Relaxed structures from a DFT study of a regular Si-O bond near the interface of amorphous SiO2 on amorphous InGaZnO4

They can include metastable forms and reference structures, such as a clean host or a free molecule. Learned potentials proposed many of the starting structures, and made any amorphous part.

A reaction's end (Ga20H2In20O150Si35Zn20), relaxed in r2SCAN:
247
Lattice="11 0 0 0 11 0 0 0 26.3236" pbc="T T T"
O 4.762 10.307 0.034
Si 9.322 10.08 0.097
O 7.628 9.977 0.159
O 9.773 0.552 0.425
O 6.732 1.906 0.424
O 1.541 7.499 0.522
Zn 8.851 2.143 0.641
O 4.634 3.762 0.588
Zn 0.458 5.795 0.589
Ga 6.287 0.167 0.712
O 2.159 2.528 0.731
O 2.119 10.458 0.814
In 5.397 5.811 0.922
O 9.554 6.033 1.001
O 6.65 7.471 1.155
O 9.999 9.041 1.173
In 8.64 7.569 1.92
Ga 0.908 8.733 1.916
Zn 2.991 3.907 1.984
In 1.903 1.03 2.197
O 9.048 3.265 2.181
O 1.069 4.767 2.206
O 6.047 10.792 2.468
O 4.295 5.44 2.672
Zn 4.608 9.399 2.688
O 2.694 8.48 2.833
Ga 10.681 3.659 2.879
O 5.986 2.88 3.119
O 10.947 7.503 3.105
O 0.733 10.274 3.14
O 0.46 2.061 3.32
O 3.514 10.949 3.331
O 3.141 2.552 3.43
Zn 7.857 2.555 3.488
Zn 3.652 7.017 3.745
O 8.16 8.562 3.673
Ga 5.561 4.545 3.763
Zn 7.418 10.313 3.817
O 7.021 5.66 3.921
Zn 0.8 5.939 3.922
In 5.043 1.237 3.979
O 8.573 0.842 4.178
O 5.12 8.249 4.236
Ga 2.248 9.866 4.157
O 10.341 4.59 4.5
In 10.652 0.635 4.625
Zn 6.83 7.443 4.843
In 9.954 8.199 4.816
O 2.418 6.176 4.954
Ga 2.55 2.237 5.158
O 6.179 10.909 5.236
O 1.756 0.578 5.393
O 4.764 4.603 5.423
O 7.326 3.127 5.461
In 8.347 4.986 5.469
O 2.627 9.034 5.718
O 10.469 9.903 5.776
O 4.259 1.929 5.893
O 8.589 7.011 5.891
Zn 5.024 9.368 5.928
O 0.203 7.066 6.148
In 7.972 1.241 6.285
O 10.144 1.903 6.266
O 1.88 3.593 6.255
Zn 10.886 3.712 6.285
Ga 3.166 5.002 6.277
Ga 1.912 7.554 6.56
Ga 5.646 3.483 6.66
O 6.215 7.976 6.863
O 9.522 4.823 7.295
In 2 10.528 7.266
O 6.726 4.87 7.431
O 6.167 1.81 7.496
O 3.007 6.376 7.478
O 4.239 10.193 7.528
Ga 4.502 1.012 7.643
Ga 10.039 6.674 7.56
O 8.084 10.579 7.565
Zn 9.992 9.916 7.66
O 4.065 3.937 7.902
Ga 7.494 8.844 7.86
O 2.752 1.328 8.213
Zn 5.748 6.579 8.194
O 1.632 8.65 8.218
Zn 10.424 1.738 8.304
O 9.211 8.189 8.306
O 8.538 2.248 8.368
O 0.316 0.038 8.454
Ga 2.442 3.105 8.487
Ga 7.993 4.048 8.559
O 0.606 3.31 8.761
O 0.384 6.221 8.853
Ga 6.903 1.371 9.211
O 4.411 7.673 9.392
In 2.351 6.98 9.457
O 5.061 0.758 9.619
O 6.803 8.999 9.577
Ga 10.79 4.709 9.691
In 4.74 9.675 9.706
O 6.636 3.218 9.8
Zn 4.914 4.202 9.848
O 8.949 4.878 9.915
O 6.323 5.919 10.009
Zn 0.98 9.648 9.971
O 3.164 3.156 10.289
O 7.711 0.591 10.668
O 2.837 10.194 10.672
O 3.615 5.694 10.794
In 8.426 9.505 10.772
In 3.166 1.194 10.948
O 10.362 10.246 10.866
Ga 5.048 6.915 11.074
O 1.437 7.999 11.126
Ga 7.84 5.816 11.242
O 9.808 2.42 11.359
O 0.498 4.961 11.389
In 7.759 2.554 11.518
Zn 2.384 4.393 11.597
O 9.002 7.266 11.576
Ga 10.627 0.837 11.787
O 1.308 1.545 11.962
O 4.705 8.625 11.972
O 6.409 6.617 12.394
In 0.105 6.922 12.351
O 5.91 2.565 12.471
O 8.042 4.399 12.508
Zn 10.226 3.927 12.578
In 2.687 8.889 12.736
O 7.542 9.484 12.659
O 3.663 1.302 13.036
H 6.195 6.217 13.266
O 9.93 0.089 13.407
Zn 8.441 7.934 13.428
O 2.414 4.212 13.53
H 4.274 5.863 13.472
O 2.034 6.901 13.535
Ga 5.764 9.228 13.458
O 5.941 0.133 13.601
Zn 7.922 0.171 13.592
Si 5.177 1.575 13.561
O 10.196 5.581 13.725
O 10.317 8.414 13.676
O 1.35 10.123 13.745
In 1.873 2.116 13.935
O 8.222 2.035 14.143
O 10.829 2.78 14.115
Si 2.953 5.667 14.085
Si 10.812 9.884 14.132
In 6.803 3.726 14.258
O 4.099 9.215 14.488
O 6.819 8.154 14.686
O 5.308 2.437 14.904
O 6.301 5.578 14.876
Si 9.529 2.514 15.015
Si 9.729 5.459 15.248
O 8.949 4.01 15.48
O 8.64 6.609 15.606
Si 7.007 6.821 15.601
O 3.176 5.68 15.688
O 10.361 10.038 15.699
O 2.13 2.001 15.909
Si 4.09 9.688 16.056
O 0.015 5.499 16.198
O 9.824 1.564 16.274
O 5.394 10.62 16.275
O 2.771 10.501 16.503
O 7.921 10.822 16.524
Si 9.529 0.01 16.677
O 4.272 8.432 17.046
Si 2.477 1 17.092
O 4.454 3.812 17.099
O 6.511 7.017 17.111
Si 3.462 5.075 17.157
Si 6.513 0.207 17.258
O 6.33 1.811 17.437
Si 0.523 5.402 17.715
O 1.998 4.735 17.791
Si 5.166 7.419 17.918
O 3.78 1.447 17.968
Si 4.962 2.541 17.951
O 4.217 6.133 18.134
O 1.27 0.958 18.171
O 9.967 10.727 18.197
O 0.578 6.926 18.273
O 10.462 4.53 18.57
O 6.434 10.536 18.733
Si 10.959 0.693 19.046
O 10.078 2.023 19.33
O 5.715 8.067 19.308
O 5.326 3.062 19.448
O 2.581 8.109 19.592
Si 1.145 7.363 19.71
Si 10.289 3.532 19.828
Si 5.839 9.591 19.892
O 4.314 9.948 20.333
O 0.365 0.018 20.445
O 3.099 3.985 20.473
O 0.146 8.386 20.469
O 1.34 6.027 20.588
O 0.621 3.52 20.728
Si 4.68 3.818 20.702
O 9.046 4.039 20.753
O 5.264 5.322 20.887
Si 3.317 8.799 20.869
Si 1.755 4.571 21.12
O 6.699 9.745 21.246
Si 0.608 9.697 21.323
O 4.053 7.628 21.729
O 2.165 9.514 21.745
O 4.932 2.976 22.056
Si 5.016 6.381 22.082
Si 8.786 3.92 22.343
O 6.483 6.931 22.428
O 7.506 2.991 22.615
O 1.903 4.724 22.714
O 10.791 9.817 22.687
Si 6.72 10.325 22.778
O 6.032 0.787 22.883
O 8.9 8.008 22.855
Si 6.064 2.384 23.036
O 10.138 3.388 23.041
O 8.521 5.376 23.071
O 8.298 10.572 23.102
Si 7.846 6.861 23.248
O 4.369 5.556 23.347
Si 9.418 9.456 23.409
O 6.059 9.315 23.828
Si 2.912 5.068 23.912
O 5.714 2.83 24.555
Si 10.569 3.423 24.608
O 2.357 6.361 24.731
O 0.743 2.34 24.831
O 2.964 3.709 24.803
O 7.573 6.923 24.854
O 9.707 9.419 24.989
O 3.002 0.937 25.124
O 2.825 9.098 25.077
O 10.91 4.92 25.185
Si 2.251 2.377 25.439
O 9.139 3.161 25.366
In 8.703 5.256 25.655
Si 2.743 7.591 25.717
In 6.181 8.456 25.652
Si 3.157 10.488 25.892
Si 5.931 3.207 26.111
O 4.296 7.296 26.199
O 6.857 4.554 26.29

A reaction's end (Ga20H2In20O150Si35Zn20), relaxed in r2SCAN:
247
Lattice="11 0 0 0 11 0 0 0 26.3236" pbc="T T T"
Si 9.323 10.084 0.101
O 4.756 10.297 0.062
O 7.63 9.971 0.163
O 6.732 1.895 0.442
O 9.768 0.553 0.452
O 1.545 7.482 0.517
Zn 8.847 2.15 0.636
O 4.644 3.749 0.591
Zn 0.45 5.787 0.587
Ga 6.29 0.154 0.733
O 2.16 2.51 0.73
O 2.102 10.435 0.808
In 5.406 5.804 0.931
O 9.544 6.029 0.993
O 6.64 7.48 1.161
O 10.001 9.034 1.167
In 8.634 7.574 1.907
Ga 0.92 8.725 1.9
Zn 3.002 3.886 1.978
In 1.897 1.009 2.195
O 9.044 3.251 2.199
O 1.067 4.743 2.196
O 6.067 10.777 2.493
O 4.309 5.414 2.681
Zn 4.626 9.375 2.695
O 2.714 8.459 2.828
Ga 10.694 3.626 2.869
O 10.959 7.482 3.085
O 0.736 10.25 3.133
O 6.008 2.852 3.166
O 0.447 2.023 3.318
O 3.518 10.932 3.313
O 3.143 2.541 3.434
Zn 7.865 2.499 3.493
Zn 3.668 6.997 3.745
O 8.169 8.553 3.681
Ga 5.566 4.521 3.784
O 7.03 5.639 3.908
Zn 0.809 5.92 3.906
Zn 7.411 10.293 3.874
In 5.042 1.207 3.996
Ga 2.253 9.849 4.144
O 8.562 0.832 4.238
O 5.142 8.22 4.249
O 10.373 4.543 4.506
In 10.649 0.618 4.655
In 9.97 8.192 4.792
O 2.426 6.144 4.937
Zn 6.836 7.408 4.875
Ga 2.57 2.221 5.166
O 6.161 10.89 5.277
O 1.764 0.568 5.376
O 4.78 4.599 5.446
In 8.412 4.954 5.38
O 7.304 3.163 5.571
O 2.66 9.015 5.7
O 10.598 9.849 5.769
O 4.276 1.904 5.899
O 8.604 6.973 5.862
Zn 5.031 9.311 5.955
O 0.204 7.014 6.101
O 10.124 1.872 6.303
O 1.879 3.569 6.268
Zn 10.883 3.666 6.331
Ga 3.172 4.992 6.287
In 7.939 1.25 6.359
Ga 1.908 7.533 6.513
Ga 5.645 3.516 6.726
O 6.212 7.931 6.926
In 1.996 10.493 7.235
O 9.461 4.782 7.286
O 3.037 6.403 7.444
Ga 10.013 6.635 7.503
O 8.181 10.499 7.451
Ga 4.521 0.966 7.638
O 6.147 1.835 7.601
O 6.601 4.92 7.65
Zn 10.051 9.835 7.644
O 4.258 10.144 7.558
O 4.014 3.911 7.885
Ga 7.523 8.824 7.851
O 2.758 1.265 8.158
O 1.588 8.628 8.179
Zn 10.375 1.669 8.336
O 9.221 8.131 8.287
O 8.502 2.227 8.438
Ga 2.405 3.029 8.425
Zn 5.667 6.609 8.372
O 0.332 0.007 8.455
Ga 7.968 4.033 8.585
O 0.57 3.26 8.733
O 0.37 6.164 8.77
Ga 6.83 1.47 9.398
In 2.292 6.965 9.4
O 4.359 7.625 9.507
Ga 10.771 4.68 9.643
O 6.84 9.083 9.56
O 5.047 0.711 9.672
In 4.763 9.61 9.699
Zn 4.847 4.103 9.825
O 6.631 3.3 9.911
O 8.939 4.905 9.912
Zn 0.963 9.651 9.981
O 3.149 3.011 10.211
O 6.274 6.092 10.433
O 3.477 5.545 10.557
O 2.879 10.11 10.741
O 7.705 0.706 10.828
In 8.387 9.624 10.821
O 10.334 10.325 10.823
In 3.184 1.119 10.987
O 1.411 8.002 11.101
Ga 7.934 5.855 11.206
O 0.518 4.979 11.307
Ga 4.766 6.7 11.335
O 9.795 2.532 11.401
Zn 2.336 4.237 11.453
O 8.993 7.298 11.626
Ga 10.592 0.9 11.784
In 7.758 2.683 11.782
O 1.296 1.569 11.943
O 4.756 8.439 12.104
O 5.734 2.511 12.346
In 0.154 6.895 12.347
Zn 10.59 3.845 12.625
O 7.63 4.655 12.574
In 2.71 8.916 12.739
O 7.569 9.49 12.721
O 3.63 1.125 13.067
O 4.527 5.616 13.066
O 9.944 0.058 13.368
O 2.365 4.106 13.362
O 2.19 6.823 13.409
Si 5.138 1.548 13.543
Zn 8.539 7.945 13.487
Ga 5.785 9.222 13.521
O 5.968 0.146 13.637
Zn 7.936 0.223 13.582
O 10.235 5.51 13.659
O 10.419 8.396 13.671
O 1.382 10.16 13.755
In 5.997 4.219 13.9
Si 3.06 5.516 13.867
In 1.9 2.015 13.98
O 8.222 2.103 13.972
O 10.856 2.668 14.134
Si 10.84 9.894 14.121
O 6.79 7.851 14.417
O 4.091 9.362 14.507
O 5.141 2.541 14.793
Si 9.457 2.54 14.955
H 4.761 6.847 15.109
H 4.384 7.474 15.114
Si 9.773 5.443 15.211
O 9.074 4.018 15.514
O 3.254 5.342 15.459
O 6.378 5.372 15.493
O 8.709 6.649 15.511
Si 7.063 6.784 15.64
O 10.353 10.031 15.675
O 2.161 2.139 15.96
O 0.074 5.604 16.143
Si 4.058 9.832 16.08
O 9.704 1.544 16.2
O 5.383 10.729 16.264
O 2.722 10.633 16.475
O 7.904 10.745 16.534
Si 9.507 0.003 16.647
Si 3.547 5.055 17.021
O 6.62 7.458 17.038
Si 2.479 1.114 17.133
O 4.22 8.633 17.141
O 4.491 3.778 17.159
Si 6.527 0.21 17.276
O 6.371 1.809 17.474
O 2.084 4.869 17.718
Si 0.576 5.455 17.659
O 4.352 6.205 17.838
Si 5.211 7.563 17.839
O 3.803 1.457 18.026
Si 5.011 2.533 18.007
O 1.262 1.07 18.197
O 9.989 10.758 18.16
O 0.568 6.958 18.28
O 10.554 4.526 18.513
O 6.417 10.52 18.739
Si 10.942 0.735 19.035
O 10.04 2.05 19.328
O 5.68 8.062 19.323
O 5.377 3.047 19.506
O 2.588 8.085 19.617
Si 1.139 7.364 19.721
Si 10.312 3.563 19.789
Si 5.826 9.585 19.906
O 0.347 0.03 20.422
O 3.107 3.99 20.443
O 4.308 9.956 20.359
O 0.143 8.393 20.477
O 1.32 6.02 20.593
O 0.634 3.507 20.709
Si 4.684 3.832 20.715
O 9.087 4.108 20.725
O 5.242 5.348 20.884
Si 3.31 8.804 20.885
Si 1.763 4.563 21.104
Si 0.597 9.717 21.311
O 6.697 9.743 21.255
O 2.151 9.537 21.74
O 4.041 7.646 21.77
O 4.915 3.017 22.091
Si 5.011 6.397 22.091
Si 8.8 3.949 22.308
O 6.482 6.944 22.429
O 7.508 3.023 22.561
O 1.93 4.702 22.7
O 10.779 9.847 22.675
Si 6.713 10.342 22.779
O 6.038 0.813 22.86
O 8.897 8.027 22.864
Si 6.079 2.409 23.024
O 10.136 3.396 23.026
O 8.53 5.392 23.066
O 8.289 10.588 23.113
Si 7.847 6.873 23.245
O 4.382 5.561 23.36
Si 9.415 9.478 23.408
O 6.043 9.347 23.84
Si 2.925 5.053 23.907
O 5.764 2.839 24.556
Si 10.566 3.42 24.594
O 2.356 6.341 24.728
O 0.743 2.339 24.824
O 2.974 3.694 24.803
O 7.568 6.925 24.852
O 9.716 9.443 24.987
O 2.998 0.92 25.129
O 2.836 9.081 25.078
O 10.904 4.915 25.179
Si 2.251 2.364 25.436
O 9.137 3.153 25.356
In 8.703 5.255 25.637
In 6.174 8.454 25.647
Si 2.748 7.57 25.711
Si 3.155 10.471 25.898
Si 5.947 3.201 26.119
O 4.3 7.275 26.195
O 6.873 4.547 26.319

A reaction's end (Ga20H2In20O150Si35Zn20), relaxed in r2SCAN:
247
Lattice="11 0 0 0 11 0 0 0 26.3236" pbc="T T T"
O 4.758 10.314 0.039
Si 9.317 10.085 0.096
O 7.623 9.98 0.165
O 9.767 0.559 0.413
O 6.727 1.911 0.434
O 1.54 7.51 0.529
Zn 8.854 2.151 0.642
O 4.628 3.77 0.592
Zn 0.46 5.804 0.579
Ga 6.282 0.172 0.719
O 2.159 2.535 0.736
O 2.119 10.463 0.831
In 5.388 5.816 0.926
O 9.558 6.052 0.99
O 6.64 7.476 1.154
O 9.997 9.055 1.179
In 8.633 7.576 1.911
Ga 0.91 8.745 1.92
Zn 2.991 3.913 1.994
In 1.917 1.042 2.208
O 9.05 3.307 2.156
O 1.076 4.784 2.198
O 6.046 10.794 2.476
O 4.293 5.452 2.683
Zn 4.616 9.402 2.707
O 2.705 8.489 2.841
Ga 10.684 3.677 2.865
O 5.971 2.891 3.116
O 10.951 7.522 3.113
O 0.731 10.272 3.165
O 0.446 2.066 3.287
O 3.131 2.553 3.44
O 3.524 10.956 3.358
Zn 7.852 2.602 3.461
O 8.143 8.559 3.66
Ga 5.562 4.556 3.772
Zn 3.652 7.024 3.763
Zn 7.458 10.331 3.792
O 7.02 5.671 3.929
Zn 0.808 5.957 3.911
In 5.065 1.241 4.001
O 8.568 0.892 4.125
Ga 2.256 9.869 4.166
O 5.118 8.259 4.268
O 10.353 4.612 4.486
In 10.642 0.657 4.606
In 9.94 8.225 4.81
Zn 6.838 7.451 4.856
O 2.412 6.182 4.968
Ga 2.555 2.221 5.173
O 6.242 10.916 5.245
O 1.724 0.575 5.412
O 7.335 3.145 5.443
O 4.765 4.597 5.433
In 8.357 4.991 5.477
O 2.588 9.045 5.734
O 10.152 9.994 5.767
O 4.253 1.897 5.902
O 8.597 7.012 5.893
Zn 5.068 9.387 5.939
In 7.984 1.242 6.247
O 10.144 1.937 6.233
O 0.193 7.146 6.16
O 1.89 3.588 6.258
Zn 10.901 3.741 6.265
Ga 3.166 5.001 6.282
Ga 1.911 7.561 6.587
Ga 5.668 3.498 6.673
O 6.243 8.001 6.893
O 9.551 4.841 7.293
In 2.053 10.543 7.296
O 6.753 4.883 7.434
O 6.201 1.84 7.472
O 2.98 6.361 7.494
O 4.259 10.198 7.518
Ga 10.019 6.708 7.55
Ga 4.556 1.016 7.68
Zn 9.958 9.98 7.693
O 7.96 10.701 7.763
O 4.088 3.945 7.907
Ga 7.473 8.89 7.926
Zn 5.775 6.578 8.216
O 1.66 8.666 8.245
O 2.799 1.335 8.264
Zn 10.479 1.782 8.265
O 9.204 8.248 8.293
O 0.332 0.064 8.419
O 8.597 2.254 8.356
Ga 2.478 3.118 8.505
Ga 7.993 4.025 8.575
O 0.646 3.339 8.771
O 0.36 6.269 8.86
Ga 7.052 1.226 9.129
O 4.426 7.659 9.391
In 2.353 6.978 9.476
O 5.153 0.713 9.59
Ga 10.789 4.737 9.675
O 6.811 8.928 9.653
In 4.759 9.657 9.736
O 6.672 3.15 9.765
Zn 4.969 4.154 9.859
O 8.947 4.897 9.906
O 6.295 5.856 10.032
Zn 0.999 9.638 9.972
O 3.213 3.16 10.307
O 7.762 0.542 10.701
O 2.855 10.196 10.66
O 3.579 5.715 10.818
In 8.457 9.449 10.824
O 10.381 10.237 10.838
In 3.168 1.191 10.936
Ga 5.035 6.896 11.085
O 1.444 8.004 11.146
O 9.795 2.419 11.344
Ga 7.835 5.799 11.253
O 0.498 4.959 11.38
In 7.736 2.521 11.491
Zn 2.383 4.384 11.603
O 8.998 7.255 11.592
Ga 10.617 0.836 11.756
O 1.302 1.546 11.937
O 4.698 8.613 11.981
O 6.408 6.613 12.4
In 0.113 6.909 12.355
O 5.894 2.554 12.46
O 8.03 4.372 12.499
Zn 10.215 3.913 12.56
O 7.552 9.451 12.702
In 2.685 8.877 12.76
O 3.65 1.285 13.028
H 6.191 6.203 13.267
O 9.93 0.081 13.378
O 2.405 4.198 13.537
H 4.266 5.848 13.476
Zn 8.448 7.904 13.479
Ga 5.762 9.211 13.469
O 5.932 0.119 13.577
Zn 7.917 0.167 13.569
Si 5.164 1.558 13.551
O 2.027 6.89 13.551
O 10.192 5.565 13.716
O 10.326 8.41 13.671
O 1.35 10.132 13.747
In 1.859 2.094 13.924
O 8.213 2.019 14.148
O 10.82 2.77 14.106
Si 2.946 5.652 14.092
Si 10.809 9.887 14.119
In 6.794 3.704 14.246
O 4.092 9.208 14.495
O 6.784 8.135 14.713
O 5.299 2.416 14.897
O 6.288 5.552 14.877
Si 9.522 2.505 15.01
Si 9.722 5.445 15.239
O 8.943 4 15.475
O 8.628 6.601 15.572
Si 6.987 6.794 15.607
O 3.173 5.672 15.694
O 10.345 10.04 15.683
O 2.126 1.971 15.897
Si 4.091 9.676 16.064
O 0.002 5.497 16.197
O 9.821 1.561 16.274
O 5.387 10.622 16.271
O 2.768 10.475 16.525
O 7.914 10.82 16.527
Si 9.522 0.007 16.672
O 4.297 8.418 17.046
Si 2.471 0.984 17.091
O 4.444 3.804 17.103
O 6.515 6.967 17.129
Si 3.453 5.068 17.164
Si 6.506 0.204 17.257
O 6.323 1.807 17.441
Si 0.51 5.397 17.714
O 1.986 4.73 17.792
Si 5.172 7.398 17.928
O 3.773 1.438 17.967
Si 4.953 2.534 17.955
O 4.206 6.124 18.144
O 1.265 0.954 18.172
O 9.965 10.719 18.19
O 0.563 6.921 18.273
O 10.451 4.523 18.568
O 6.426 10.527 18.73
Si 10.952 0.687 19.043
O 10.07 2.016 19.329
O 5.72 8.056 19.314
O 5.313 3.053 19.454
O 2.568 8.104 19.588
Si 1.132 7.359 19.71
Si 10.28 3.526 19.827
Si 5.833 9.584 19.891
O 4.306 9.939 20.324
O 0.355 0.012 20.443
O 3.09 3.984 20.481
O 0.135 8.382 20.47
O 1.328 6.024 20.588
O 0.612 3.517 20.727
Si 4.671 3.814 20.707
O 9.037 4.032 20.752
O 5.259 5.316 20.889
Si 3.307 8.793 20.863
Si 1.744 4.569 21.123
O 6.689 9.748 21.247
Si 0.599 9.693 21.322
O 4.043 7.623 21.723
O 2.157 9.511 21.741
O 4.924 2.975 22.063
Si 5.008 6.379 22.081
Si 8.778 3.919 22.342
O 6.474 6.932 22.429
O 7.499 2.99 22.619
O 1.89 4.727 22.718
O 10.785 9.813 22.689
Si 6.713 10.326 22.779
O 6.025 0.788 22.891
O 8.891 8.007 22.855
Si 6.058 2.385 23.043
O 10.133 3.389 23.039
O 8.514 5.376 23.067
O 8.292 10.571 23.103
Si 7.838 6.859 23.247
O 4.358 5.559 23.347
Si 9.41 9.454 23.409
O 6.051 9.316 23.828
Si 2.901 5.074 23.914
O 5.71 2.833 24.562
Si 10.562 3.427 24.606
O 2.348 6.368 24.734
O 0.736 2.345 24.837
O 2.957 3.716 24.807
O 7.566 6.921 24.853
O 9.697 9.415 24.991
O 2.993 0.942 25.134
O 2.817 9.107 25.085
O 10.904 4.923 25.182
Si 2.244 2.383 25.445
O 9.131 3.166 25.362
In 8.697 5.258 25.657
Si 2.739 7.598 25.719
In 6.176 8.459 25.652
Si 3.153 10.495 25.903
Si 5.927 3.212 26.119
O 4.292 7.3 26.197
O 6.853 4.559 26.3

A reaction's end (Ga20H2In20O150Si35Zn20), relaxed in HSE06:
247
Lattice="11 0 0 0 11 0 0 0 26.3236" pbc="T T T"
O 4.761 10.323 0
Si 9.309 10.081 0.079
O 7.619 9.969 0.16
O 9.751 0.551 0.4
O 6.717 1.901 0.438
O 1.545 7.501 0.517
Zn 8.843 2.152 0.596
O 4.641 3.761 0.571
Zn 0.427 5.811 0.582
Ga 6.274 0.156 0.712
O 2.161 2.504 0.715
O 2.139 10.458 0.805
In 5.386 5.806 0.913
O 9.52 6.056 0.985
O 6.636 7.465 1.114
O 9.988 9.046 1.153
In 8.608 7.608 1.865
Ga 0.921 8.723 1.91
Zn 2.992 3.878 1.969
In 1.901 1.01 2.188
O 9.048 3.233 2.178
O 1.046 4.739 2.182
O 6.041 10.774 2.47
O 4.313 5.415 2.671
Zn 4.606 9.385 2.723
O 2.711 8.467 2.838
Ga 10.687 3.615 2.857
O 10.968 7.489 3.083
O 0.739 10.257 3.108
O 5.987 2.841 3.188
O 0.432 2.007 3.295
O 3.503 10.939 3.338
O 3.116 2.534 3.425
Zn 7.85 2.503 3.463
O 8.161 8.558 3.644
Zn 3.654 6.995 3.749
Ga 5.546 4.513 3.789
Zn 7.405 10.306 3.848
O 7.012 5.615 3.912
Zn 0.801 5.911 3.893
In 5.029 1.201 4
O 8.546 0.848 4.232
Ga 2.229 9.857 4.151
O 5.133 8.214 4.26
O 10.358 4.532 4.49
In 10.63 0.625 4.638
Zn 6.834 7.4 4.842
In 9.949 8.175 4.766
O 2.41 6.142 4.94
Ga 2.55 2.206 5.157
O 6.155 10.891 5.257
O 1.73 0.562 5.375
O 4.756 4.588 5.45
In 8.413 4.956 5.362
O 7.298 3.183 5.584
O 2.616 9.018 5.705
O 10.549 9.849 5.709
O 8.586 6.968 5.816
O 4.248 1.885 5.88
Zn 5.052 9.315 5.96
O 0.184 7.031 6.101
O 1.862 3.563 6.242
In 7.93 1.27 6.347
O 10.106 1.871 6.29
Zn 10.868 3.665 6.322
Ga 3.146 4.981 6.287
Ga 1.888 7.531 6.517
Ga 5.644 3.538 6.73
O 6.221 7.95 6.951
In 1.981 10.491 7.234
O 9.446 4.801 7.272
O 2.991 6.385 7.448
O 8.173 10.522 7.429
Ga 10.011 6.638 7.502
O 4.245 10.156 7.543
Ga 4.496 0.979 7.612
O 6.12 1.849 7.584
Zn 10.038 9.838 7.587
O 6.579 4.923 7.675
O 3.983 3.891 7.881
Ga 7.523 8.857 7.857
O 2.735 1.26 8.129
O 9.211 8.139 8.248
O 1.595 8.632 8.189
Zn 10.356 1.666 8.325
O 8.477 2.24 8.42
Ga 2.386 3.011 8.435
Zn 5.703 6.638 8.404
O 0.309 10.992 8.436
Ga 7.958 4.038 8.583
O 0.556 3.264 8.723
O 0.361 6.174 8.778
Ga 6.789 1.501 9.38
In 2.295 6.972 9.401
O 4.355 7.641 9.518
Ga 10.773 4.687 9.642
O 6.836 9.133 9.559
O 5.021 0.721 9.653
In 4.741 9.628 9.66
Zn 4.818 4.081 9.805
O 6.614 3.314 9.913
O 8.943 4.884 9.911
Zn 0.941 9.641 9.989
O 3.12 2.989 10.219
O 6.305 6.146 10.442
O 3.499 5.544 10.546
O 2.887 10.113 10.747
O 7.676 0.743 10.793
In 8.351 9.721 10.824
O 10.316 10.344 10.834
In 3.187 1.11 11.024
O 1.412 7.987 11.109
Ga 7.949 5.836 11.21
O 0.521 4.966 11.306
Ga 4.779 6.704 11.332
O 9.797 2.498 11.438
Zn 2.348 4.255 11.456
O 9.024 7.246 11.653
Ga 10.611 0.884 11.842
In 7.765 2.662 11.786
O 1.313 1.542 11.992
O 4.748 8.418 12.136
O 5.757 2.49 12.353
In 0.15 6.882 12.354
Zn 10.593 3.831 12.632
O 7.627 4.626 12.56
In 2.716 8.886 12.746
O 7.572 9.498 12.717
O 3.649 1.143 13.086
O 4.54 5.601 13.062
O 9.959 0.02 13.405
O 2.391 4.106 13.367
O 2.206 6.809 13.404
Zn 8.546 7.946 13.464
Ga 5.789 9.212 13.532
Si 5.164 1.543 13.554
O 5.98 0.138 13.661
Zn 7.95 0.198 13.678
O 10.258 5.487 13.673
O 10.425 8.368 13.694
O 1.394 10.101 13.771
In 6.01 4.218 13.894
Si 3.082 5.515 13.871
In 1.929 2.043 14.003
O 8.256 2.086 13.988
O 10.881 2.655 14.145
Si 10.858 9.856 14.151
O 6.824 7.869 14.438
O 4.11 9.356 14.523
O 5.179 2.547 14.792
Si 9.488 2.526 14.968
H 4.796 6.844 15.072
H 4.404 7.463 15.108
Si 9.794 5.429 15.221
O 9.107 4 15.531
O 3.274 5.347 15.462
O 6.398 5.38 15.467
O 8.729 6.627 15.517
Si 7.092 6.779 15.642
O 10.367 10.003 15.703
O 2.169 2.095 15.977
O 0.092 5.606 16.15
Si 4.083 9.816 16.093
O 9.74 1.524 16.205
O 5.399 10.724 16.284
O 2.748 10.603 16.507
O 7.919 10.761 16.531
Si 9.527 10.991 16.66
Si 3.564 5.058 17.023
O 6.657 7.431 17.05
O 4.261 8.608 17.136
Si 2.494 1.081 17.154
O 4.487 3.767 17.159
Si 6.543 0.213 17.287
O 6.374 1.807 17.493
O 2.101 4.893 17.719
Si 0.59 5.465 17.663
O 4.386 6.192 17.84
Si 5.248 7.545 17.841
O 3.812 1.448 18.04
Si 5.01 2.529 18.015
O 1.281 1.025 18.219
O 9.992 10.751 18.177
O 0.568 6.965 18.284
O 10.574 4.528 18.512
O 6.45 10.514 18.741
Si 10.951 0.724 19.048
O 10.066 2.051 19.314
O 5.71 8.058 19.32
O 5.368 3.054 19.508
O 2.588 8.095 19.608
Si 1.146 7.369 19.721
Si 10.321 3.563 19.779
Si 5.846 9.58 19.9
O 4.326 9.948 20.339
O 0.329 0.03 20.445
O 3.102 3.976 20.473
O 0.157 8.393 20.485
O 1.339 6.023 20.582
O 0.629 3.519 20.714
Si 4.679 3.827 20.723
O 9.083 4.093 20.701
O 5.229 5.344 20.885
Si 3.318 8.811 20.869
Si 1.758 4.569 21.111
O 6.707 9.75 21.247
Si 0.608 9.715 21.318
O 2.168 9.554 21.724
O 4.04 7.651 21.753
O 4.928 3.008 22.089
Si 4.999 6.399 22.083
Si 8.798 3.952 22.284
O 6.467 6.943 22.424
O 7.516 3.022 22.548
O 1.907 4.728 22.704
O 10.805 9.818 22.693
O 8.889 8.027 22.836
Si 6.738 10.348 22.767
O 6.061 0.814 22.865
Si 6.094 2.408 23.019
O 10.132 3.412 23.012
O 8.524 5.399 23.013
O 8.316 10.591 23.081
Si 7.845 6.87 23.216
O 4.359 5.573 23.349
Si 9.42 9.466 23.391
O 6.083 9.349 23.828
Si 2.909 5.068 23.905
O 5.779 2.845 24.548
Si 10.552 3.451 24.578
O 2.35 6.351 24.736
O 0.724 2.372 24.825
O 2.959 3.705 24.793
O 7.574 6.915 24.822
O 9.686 9.418 24.974
O 2.97 0.931 25.097
O 2.824 9.093 25.07
O 10.875 4.944 25.166
O 9.125 3.186 25.337
Si 2.235 2.374 25.422
In 8.688 5.271 25.64
In 6.177 8.451 25.621
Si 2.743 7.588 25.707
Si 3.156 10.491 25.872
Si 5.945 3.21 26.109
O 4.295 7.289 26.185
O 6.863 4.556 26.316
